Relaxed structures from a DFT study of these cases:
- an inhibitor layer of butyltrihydroxysilane (bound by Si(nBu)(OH)3 + OH* → SiC4H11O3* + H2O) on amorphous HfO2 with 6.7 OH per nm²
- a full inhibitor layer of butyltrihydroxysilane (bound by Si(nBu)(OH)3 + OH* → SiC4H11O3* + H2O) on amorphous HfO2 with 6.7 OH per nm²

They can include metastable forms and reference structures, such as a clean host or a free molecule. Learned potentials proposed many of the starting structures, and made any amorphous part.

A slab (H14Hf28O63), relaxed in r2SCAN+rVV10 with the first 49 atoms held:
105
Lattice="11.0452 0 0 -0.3012 10.8186 0 0 0 35" pbc="T T F"
H 3.936 6.808 6
O 4.147 7.473 6.655
H 0.503 1.544 7.021
H 2.618 3.776 7.005
O 1.034 0.885 7.479
O 1.971 3.436 7.627
H 6.892 8.544 7.691
O 1.544 9.102 7.869
O 9.528 8.735 8.066
Hf 3.057 7.979 8.209
H 4.377 10.627 8.22
O 2.018 6.307 8.3
O 4.565 9.685 8.311
O 6.901 8.257 8.61
Hf -0.088 9.996 8.559
O 10.165 4.413 8.75
Hf 2.333 1.742 8.914
O 4.261 1.958 8.916
Hf 1.026 4.792 8.981
H 6.879 6.044 8.958
O 9.872 0.572 9.287
O 6.962 5.309 9.578
O 7.571 2.533 9.751
Hf 8.725 8.243 9.782
O 1.72 0.124 9.932
Hf 5.617 9.168 10.042
O 1.548 3.061 10.13
Hf 8.717 4.309 10.109
O 3.958 7.954 10.117
Hf 5.618 2.347 10.356
O 9.403 6.454 10.389
O 10.53 9.066 10.431
O 5.564 0.263 10.567
Hf 8.797 1.012 10.78
O 7.66 9.826 10.836
O 0.983 5.385 10.872
O 5.046 4.194 10.951
O 6.887 7.56 10.973
O 9.74 2.813 11.216
Hf 6.206 5.764 11.69
O 1.466 8.172 11.661
Hf 0.733 10.249 11.7
Hf -0.152 6.857 11.828
Hf 0.517 3.438 11.92
O 7.726 4.499 11.956
O 4.279 2.079 12.061
O 6.846 1.814 12.203
Hf 3.387 7.977 12.179
O 5.192 9.052 12.168
O 9.957 0.164 12.263
O 0.98 1.477 12.339
O 4.173 6.112 12.327
O 2.797 10.178 12.548
Hf 5.152 0.299 12.634
O 10.298 5.037 12.595
Hf 7.383 8.697 12.745
Hf 4.026 4.005 12.766
O 9.406 8.091 12.791
O 2.089 3.87 13.16
O 6.733 6.885 13.467
O 6.689 10.459 13.488
Hf 7.481 3.125 13.61
O 5.773 4.242 13.609
O 0.451 9.904 13.728
O 0.39 6.871 13.917
Hf 10.79 1.063 13.991
O -0.071 3.154 14.231
O 3.018 8.109 14.241
O 8.86 1.724 14.261
O 4.431 0.15 14.532
Hf 10.225 5.152 14.58
O 8.281 4.699 14.802
Hf 10.156 8.594 14.752
O 7.941 8.763 14.835
Hf 2.247 10.083 14.762
H 5.795 4.866 14.926
O 3.201 5.198 15.014
Hf 7.913 0.128 15.14
O 1.573 1.225 15.07
O 6.563 1.864 15.092
Hf 1.863 3.328 15.163
O 3.904 2.859 15.304
Hf 7.42 6.693 15.377
Hf 1.93 6.801 15.374
O 9.629 10.518 15.392
O 9.46 6.838 15.618
O 0.747 5.05 15.82
O 5.879 5.309 15.844
O 0.994 8.619 15.859
Hf 4.931 1.324 16.085
O 3.116 10.676 16.71
O 6.248 10.702 16.712
Hf 4.188 4.671 16.805
O 6.645 7.641 16.96
H 6.154 9.775 17.002
O 2.349 3.589 17.247
O 2.962 6.458 17.166
H 6.062 7.138 17.548
H 2.513 10.73 17.456
O 5.045 2.803 17.612
H 1.678 4.165 17.632
H 3.162 6.916 17.986
H 5.443 2.805 18.483
O 4.899 5.525 18.499
H 5.617 5.185 19.035

A slab (C16H54Hf28O71Si4), relaxed in r2SCAN+rVV10 with the first 49 atoms held:
173
Lattice="11.0452 0 0 -0.3012 10.8186 0 0 0 35" pbc="T T F"
H 3.936 6.808 6
O 4.147 7.473 6.655
H 0.503 1.544 7.021
H 2.618 3.776 7.005
O 1.034 0.885 7.479
O 1.971 3.436 7.627
H 6.892 8.544 7.691
O 1.544 9.102 7.869
O 9.528 8.735 8.066
Hf 3.057 7.979 8.209
H 4.377 10.627 8.22
O 2.018 6.307 8.3
O 4.565 9.685 8.311
O 6.901 8.257 8.61
Hf -0.088 9.996 8.559
O 10.165 4.413 8.75
Hf 2.333 1.742 8.914
O 4.261 1.958 8.916
Hf 1.026 4.792 8.981
H 6.879 6.044 8.958
O 9.872 0.572 9.287
O 6.962 5.309 9.578
O 7.571 2.533 9.751
Hf 8.725 8.243 9.782
O 1.72 0.124 9.932
Hf 5.617 9.168 10.042
O 1.548 3.061 10.13
Hf 8.717 4.309 10.109
O 3.958 7.954 10.117
Hf 5.618 2.347 10.356
O 9.403 6.454 10.389
O 10.53 9.066 10.431
O 5.564 0.263 10.567
Hf 8.797 1.012 10.78
O 7.66 9.826 10.836
O 0.983 5.385 10.872
O 5.046 4.194 10.951
O 6.887 7.56 10.973
O 9.74 2.813 11.216
Hf 6.206 5.764 11.69
O 1.466 8.172 11.661
Hf 0.733 10.249 11.7
Hf -0.152 6.857 11.828
Hf 0.517 3.438 11.92
O 7.726 4.499 11.956
O 4.279 2.079 12.061
O 6.846 1.814 12.203
Hf 3.387 7.977 12.179
O 5.192 9.052 12.168
O 10.028 0.163 12.228
O 1.047 1.483 12.354
O 4.167 6.147 12.368
O 2.867 10.214 12.53
O 10.256 5.044 12.582
Hf 5.216 0.319 12.676
O 9.372 8.103 12.742
Hf 4.01 3.953 12.766
Hf 7.334 8.742 12.771
O 2.036 4.145 13.152
O 6.742 6.911 13.45
Hf 7.439 3.151 13.589
O 5.775 4.345 13.592
O 6.663 10.477 13.619
O 0.489 9.846 13.762
O 0.368 6.857 13.909
Hf 10.784 1.054 13.972
O -0.044 3.142 14.112
O 8.856 1.735 14.191
O 2.869 8.15 14.252
O 3.79 2.876 14.569
Hf 10.213 5.11 14.563
Hf 2.349 10.254 14.605
O 4.455 0.301 14.655
Hf 10.05 8.551 14.674
O 8.246 4.648 14.875
O 7.944 8.731 14.861
O 1.609 1.241 15.041
H 5.508 5.178 15.016
O 6.556 1.954 15.142
Hf 1.848 3.335 15.068
Hf 7.999 0.246 15.344
O 9.661 10.49 15.309
O 3.139 5.178 15.36
Hf 7.419 6.682 15.359
Hf 1.893 6.771 15.357
O 9.432 6.763 15.514
O 0.721 4.996 15.839
O 5.664 5.686 15.862
Hf 4.794 1.913 15.97
O 0.516 8.187 16.171
H 8.144 4.113 16.499
H 0.993 8.906 16.637
O 2.372 9.885 16.619
O 2.962 3.095 16.928
O 6.473 9.969 16.901
O 10.548 2.845 16.994
O 8.455 1.227 17.074
Hf 4.094 5.054 17.131
O 2.99 6.945 17.126
H 10.898 3.732 17.167
O 7.093 7.422 17.173
O 5.442 3.455 17.283
H 5.706 10.496 17.263
H 6.408 3.628 17.381
O 4.635 0.57 17.516
O 8.126 3.869 17.455
H 3.226 7.759 17.596
Si 9.078 2.535 17.733
H 2.646 2.931 17.826
H 9.577 8.863 17.859
Si 3.032 10.526 17.948
Si 7.131 8.814 17.951
H 1.365 1.069 18.185
C 8.829 9.196 18.589
H 8.956 10.276 18.691
O 5.01 6.218 18.85
O 3.623 9.25 18.84
C 2.072 0.663 18.92
H 5.563 7.028 18.914
O 3.155 4.671 18.98
H 9.652 6.567 19.145
O 6.133 8.713 19.25
H 5.211 9.043 19.157
H 2.541 1.517 19.426
H 0.42 2.818 19.497
H 7.958 6.672 19.526
H 3.119 8.71 19.476
C 9.339 2.432 19.575
H 1.931 6.887 19.607
H 0.858 9.614 19.573
H 10.508 4.243 19.817
H 9.404 1.378 19.868
Si 3.793 5.782 19.938
C 8.948 6.967 19.887
C 9.066 8.487 19.936
C 1.023 10.631 19.96
H 0.321 0.216 20.126
H 8.449 2.825 20.083
C 10.593 3.174 20.054
O 2.707 7.033 20.162
H 10.06 8.745 20.314
H 8.352 8.871 20.673
H 2.787 10.24 21.148
H 9.015 5.263 21.238
C 9.19 6.34 21.252
C 1.749 10.556 21.3
H 1.969 3.365 21.373
C 10.883 3.017 21.542
H 5.302 4.64 21.454
H 5.94 7.1 21.469
C 4.551 5.429 21.577
H 10.215 6.51 21.597
H 2.107 0.751 21.715
H 10.963 1.948 21.776
H 1.04 4.807 21.767
H 1.067 8.596 21.926
C 1.118 3.732 21.953
H 8.521 6.775 21.999
H 10.037 3.391 22.128
C 5.2 6.692 22.169
H 3.792 5.04 22.263
H 4.438 7.471 22.29
C 1.066 9.626 22.293
H 0.026 9.921 22.457
H 1.343 3.592 23.013
H 1.572 9.634 23.26
H 6.66 5.69 23.383
H 7.198 8.163 23.425
C 5.876 6.445 23.512
C 6.468 7.716 24.104
H 5.148 6.014 24.207
H 5.69 8.462 24.282
H 6.97 7.523 25.053
